Relaxed structures: P63mc InN(10-10) on Pnma LaYO3(110)

3 cells of InN(10-10) on 1 of LaYO3(110), with [0001] along [001]; the film is strained by +2.5% and −1.7% in the plane and −0.1% along its normal. The learned potential PET-MAD placed the film on the substrate, for up to three pairs of terminations. DFT then relaxed up to 6 Å on each side of the interface, with the rest of the substrate held and the rest of the film rigid, and the same atoms of each slab alone.

The interface (48 In, 16 La, 48 N, 48 O and 16 Y atoms), relaxed in r2SCAN+rVV10:
176
Lattice="5.8676 0 0 0 10.437 0 0 0 57.6" pbc="T T F"
La 0.001 0.406 7.042
O 3.73 0.076 7.449
O 0.98 8.805 7.365
O 5.114 2.582 7.728
Y 3.115 2.029 8.42
Y 0.057 7.206 8.457
O 1.216 0.8 8.97
La 2.731 9.196 9.201
O 2.197 3.803 9.309
O 4.95 5.612 9.62
O 1.75 7.033 9.682
La 0.004 3.44 9.774
O 5.052 8.65 9.79
O 4.035 1.315 10.207
Y 2.986 5.399 10.672
Y 5.862 0.146 10.837
O 1.8 9.455 11.393
O 0.74 2.078 11.745
La 0.102 7.219 11.799
O 4.045 3.841 11.966
O 1.202 5.166 12.102
La 3.013 1.761 12.288
O 3.699 6.891 12.31
O 4.741 10.002 12.626
Y 0 3.62 13.243
Y 2.934 8.839 13.243
O 1.126 7.676 13.86
O 2.17 0.339 14.182
La 2.841 5.522 14.232
O 4.741 2.061 14.414
O 1.808 3.412 14.543
La 5.774 10.388 14.724
O 5.104 5.134 14.774
O 4.06 8.234 15.096
Y 2.934 1.853 15.713
Y 0 7.071 15.713
O 1.808 5.908 16.33
La 0.093 3.754 16.702
O 0.764 9.008 16.652
O 4.06 0.294 16.883
O 1.126 1.644 17.012
O 3.697 3.366 17.244
La 3.027 8.621 17.194
O 4.741 6.466 17.566
Y 0 0.085 18.183
Y 2.934 5.303 18.183
O 1.126 4.141 18.799
O 2.17 7.24 19.122
La 2.841 1.986 19.172
O 4.741 8.963 19.353
O 1.808 10.313 19.482
O 5.104 1.599 19.713
La 5.774 6.853 19.663
O 4.06 4.698 20.036
Y 0 3.536 20.653
Y 2.934 8.754 20.653
O 1.817 2.417 21.3
La 0.07 0.202 21.581
O 0.757 5.395 21.699
O 4.181 7.189 21.688
O 1.179 8.527 22.029
La 3.075 5.177 22.143
O 3.678 10.283 22.112
O 4.795 2.826 22.506
Y 2.981 1.743 23.051
Y 0.006 6.984 23.218
O 1.005 0.655 23.672
O 4.584 5.38 23.959
La 2.666 8.868 24.179
O 1.979 6.526 24.342
La 0.171 3.582 24.47
O 4.863 8.439 24.526
O 2.558 3.406 24.746
O 3.592 0.578 24.809
Y 5.581 10.373 25.262
Y 3.353 5.364 25.736
O 0.157 1.959 26.212
O 5.575 4.791 26.433
O 1.367 9.669 26.422
La 2.498 1.459 26.548
N 3.6 6.335 27.912
In 5.726 2.973 28.094
In 5.761 6.223 28.087
N 3.917 10.016 28.067
N 3.612 2.874 28.211
In 0.178 9.803 28.308
In 3.044 8.165 28.875
N 0.96 1.203 29.136
N 0.846 7.938 29.072
N 0.773 4.594 29.181
In 2.931 4.664 29.168
In 3.168 1.127 29.433
N 3.779 8.101 31.031
In 0.103 8.055 31.131
In 0.201 1.146 31.193
In 0.085 4.617 31.208
N 3.776 4.652 31.173
N 3.898 1.145 31.383
N 0.89 2.893 32.228
In 3.06 2.932 32.244
N 0.865 6.358 32.215
In 3.051 6.406 32.183
N 0.89 9.793 32.187
In 3.078 9.769 32.216
In 0.133 2.879 34.24
N 3.815 2.881 34.236
In 0.133 6.358 34.24
N 3.815 6.36 34.236
In 0.133 9.837 34.24
N 3.815 9.839 34.236
N 0.882 1.141 35.275
In 3.067 1.14 35.272
N 0.882 4.62 35.275
In 3.067 4.619 35.272
N 0.882 8.099 35.275
In 3.067 8.098 35.272
In 0.133 1.139 37.304
N 3.815 1.141 37.3
In 0.133 4.618 37.304
N 3.815 4.62 37.3
In 0.133 8.097 37.304
N 3.815 8.1 37.3
N 0.882 2.881 38.339
In 3.067 2.88 38.336
N 0.882 6.359 38.339
In 3.067 6.359 38.336
N 0.882 9.838 38.339
In 3.067 9.838 38.336
In 0.133 2.879 40.368
N 3.815 2.881 40.364
In 0.133 6.358 40.368
N 3.815 6.36 40.364
In 0.133 9.837 40.368
N 3.815 9.839 40.364
N 0.882 1.141 41.403
In 3.067 1.14 41.4
N 0.882 4.62 41.403
In 3.067 4.619 41.4
N 0.882 8.099 41.403
In 3.067 8.098 41.4
In 0.133 1.139 43.431
N 3.815 1.141 43.427
In 0.133 4.618 43.431
N 3.815 4.62 43.427
In 0.133 8.097 43.431
N 3.815 8.1 43.427
N 0.882 2.881 44.467
In 3.067 2.88 44.464
N 0.882 6.359 44.467
In 3.067 6.359 44.464
N 0.882 9.838 44.467
In 3.067 9.838 44.464
In 0.15 2.877 46.507
N 3.829 2.878 46.492
In 0.15 6.356 46.507
N 3.829 6.357 46.492
In 0.15 9.835 46.507
N 3.829 9.836 46.492
N 0.878 1.138 47.537
In 3.047 1.139 47.462
N 0.878 4.617 47.537
In 3.047 4.618 47.462
N 0.878 8.096 47.537
In 3.047 8.097 47.462
In 0.142 1.136 49.641
N 3.836 1.138 49.555
In 0.142 4.615 49.641
N 3.836 4.617 49.555
In 0.142 8.094 49.641
N 3.836 8.096 49.555
In 2.872 2.878 50.273
In 2.872 6.357 50.273
In 2.872 9.836 50.273
N 0.864 2.875 50.575
N 0.864 6.354 50.575
N 0.864 9.833 50.575

The strained slab of P63mc InN(10-10) alone (48 In and 48 N atoms), relaxed in r2SCAN+rVV10:
96
Lattice="5.8676 0 0 0 10.437 0 0 0 35.84" pbc="T T F"
N 3.8 2.88 6.694
N 3.8 6.359 6.694
N 3.8 9.838 6.694
In 5.816 2.881 6.981
In 5.816 6.36 6.981
In 5.816 9.839 6.981
In 3.079 1.141 7.627
In 3.079 4.62 7.627
In 3.079 8.099 7.627
N 0.91 1.141 7.721
N 0.91 4.62 7.721
N 0.91 8.099 7.721
N 3.82 1.142 9.736
N 3.82 4.621 9.736
N 3.82 8.1 9.736
In 0.12 1.141 9.8
In 0.12 4.621 9.8
In 0.12 8.1 9.8
N 0.903 2.881 10.782
In 3.09 2.881 10.761
N 0.903 6.36 10.782
In 3.09 6.36 10.761
N 0.903 9.839 10.782
In 3.09 9.839 10.761
In 0.141 2.881 12.808
N 3.824 2.884 12.804
In 0.141 6.36 12.808
N 3.824 6.363 12.804
In 0.141 9.839 12.808
N 3.824 9.842 12.804
N 0.891 1.144 13.843
In 3.076 1.143 13.84
N 0.891 4.623 13.843
In 3.076 4.622 13.84
N 0.891 8.102 13.843
In 3.076 8.101 13.84
In 0.141 1.142 15.872
N 3.824 1.144 15.868
In 0.141 4.621 15.872
N 3.824 4.623 15.868
In 0.141 8.1 15.872
N 3.824 8.102 15.868
N 0.891 2.883 16.907
In 3.076 2.882 16.904
N 0.891 6.362 16.907
In 3.076 6.361 16.904
N 0.891 9.841 16.907
In 3.076 9.84 16.904
In 0.141 2.881 18.936
N 3.824 2.884 18.932
In 0.141 6.36 18.936
N 3.824 6.363 18.932
In 0.141 9.839 18.936
N 3.824 9.842 18.932
N 0.891 1.144 19.971
In 3.076 1.143 19.968
N 0.891 4.623 19.971
In 3.076 4.622 19.968
N 0.891 8.102 19.971
In 3.076 8.101 19.968
In 0.141 1.142 21.999
N 3.824 1.144 21.995
In 0.141 4.621 21.999
N 3.824 4.623 21.995
In 0.141 8.1 21.999
N 3.824 8.102 21.995
N 0.891 2.883 23.035
In 3.076 2.882 23.032
N 0.891 6.362 23.035
In 3.076 6.361 23.032
N 0.891 9.841 23.035
In 3.076 9.84 23.032
In 0.159 2.88 25.075
N 3.838 2.881 25.06
In 0.159 6.359 25.075
N 3.838 6.36 25.06
In 0.159 9.838 25.075
N 3.838 9.839 25.06
In 3.055 1.141 26.03
In 3.055 4.62 26.03
In 3.055 8.099 26.03
N 0.887 1.141 26.105
N 0.887 4.62 26.105
N 0.887 8.099 26.105
N 3.845 1.141 28.123
N 3.845 4.62 28.123
N 3.845 8.099 28.123
In 0.151 1.139 28.209
In 0.151 4.618 28.209
In 0.151 8.097 28.209
In 2.881 2.881 28.841
In 2.881 6.36 28.841
In 2.881 9.839 28.841
N 0.873 2.878 29.142
N 0.873 6.357 29.142
N 0.873 9.836 29.142
